Relaxed structures: Fm-3m Li2Se(111) on R-3m RbTbSe2(0001)

2 cells of Li2Se(111) on 2 of RbTbSe2(0001), with [10-1] along [11-20]; the film is strained by +0.1% and +0.1% in the plane and +0.1% along its normal. The learned potential PET-MAD placed the film on the substrate, for up to three pairs of terminations. DFT then relaxed up to 6 Å on each side of the interface, with the rest of the substrate held and the rest of the film rigid, and the same atoms of each slab alone.

The interface (24 Li, 6 Rb, 24 Se and 6 Tb atoms), relaxed in r2SCAN+rVV10:
60
Lattice="-2.1075 3.6503 0 -6.3226 -3.6503 0 0 0 57.6" pbc="T T F"
Rb -4.235 -0.016 7.118
Se -6.332 -1.223 9.232
Se -4.208 2.437 9.223
Tb -4.236 -2.446 10.785
Tb -2.094 1.222 10.77
Se -4.215 0 12.341
Se 0 0 12.341
Rb -6.323 -1.217 14.726
Rb -2.108 -1.217 14.726
Se -4.215 -2.434 17.111
Se -2.108 1.217 17.111
Tb -4.215 0 18.676
Tb 0 0 18.676
Se -6.323 -1.217 20.241
Se -2.108 -1.217 20.241
Rb -4.215 -2.434 22.626
Rb -2.108 1.217 22.626
Se -4.18 0.028 25.037
Se -0.025 -0.007 24.984
Tb -6.336 -1.215 26.531
Tb -2.084 -1.195 26.619
Se -4.259 -2.449 28.027
Se -2.049 1.262 28.243
Rb -4.35 -0.065 30.12
Li -1.63 1.54 31.02
Se -1.947 -1.095 32.498
Li -4.088 -2.328 32.585
Se -6.207 -1.117 32.703
Li -6.301 -3.603 33.495
Li -3.816 0.262 33.51
Li -6.172 -1.095 35.227
Li -1.942 -1.088 35.2
Se -6.17 -3.527 36.088
Se -4.046 0.132 36.061
Li -4.053 -2.305 36.943
Li -1.946 1.345 36.943
Li -6.161 -3.522 38.663
Li -4.053 0.128 38.663
Se -4.053 -2.305 39.523
Se -1.946 1.345 39.523
Li -6.161 -1.088 40.383
Li -1.946 -1.088 40.383
Li -4.053 -2.305 42.103
Li -1.946 1.345 42.103
Se -6.161 -1.088 42.963
Se -1.946 -1.088 42.963
Li -6.161 -3.522 43.823
Li -4.053 0.128 43.823
Li -6.161 -1.088 45.543
Li -1.946 -1.088 45.543
Se -6.165 -3.523 46.384
Se -4.057 0.127 46.384
Li -4.057 -2.308 47.253
Li -1.949 1.343 47.253
Li -6.158 -3.52 48.946
Li -4.05 0.131 48.946
Se -4.056 -2.307 49.842
Se -1.948 1.343 49.842
Li -6.164 -1.09 50.51
Li -1.949 -1.09 50.51

The strained slab of Fm-3m Li2Se(111) alone (24 Li and 12 Se atoms), relaxed in r2SCAN+rVV10:
36
Lattice="-2.1075 3.6503 0 -6.3226 -3.6503 0 0 0 32" pbc="T T F"
Li -4.042 -2.292 6.738
Li -1.931 1.366 6.739
Se -6.146 -1.074 7.403
Se -1.931 -1.074 7.402
Li -6.146 -3.506 8.296
Li -4.033 0.148 8.292
Li -6.142 -1.071 9.985
Li -1.929 -1.072 9.986
Se -6.145 -3.507 10.854
Se -4.038 0.144 10.855
Li -4.039 -2.289 11.695
Li -1.931 1.361 11.695
Li -6.146 -3.506 13.415
Li -4.038 0.144 13.415
Se -4.039 -2.289 14.275
Se -1.931 1.361 14.275
Li -6.146 -1.072 15.135
Li -1.931 -1.072 15.135
Li -4.039 -2.289 16.855
Li -1.931 1.361 16.855
Se -6.146 -1.072 17.715
Se -1.931 -1.072 17.715
Li -6.146 -3.506 18.575
Li -4.038 0.144 18.575
Li -6.146 -1.072 20.295
Li -1.931 -1.072 20.295
Se -6.15 -3.507 21.136
Se -4.042 0.143 21.136
Li -4.042 -2.292 22.005
Li -1.934 1.359 22.005
Li -6.143 -3.504 23.698
Li -4.036 0.147 23.698
Se -4.041 -2.291 24.594
Se -1.933 1.359 24.594
Li -6.149 -1.074 25.262
Li -1.934 -1.074 25.262
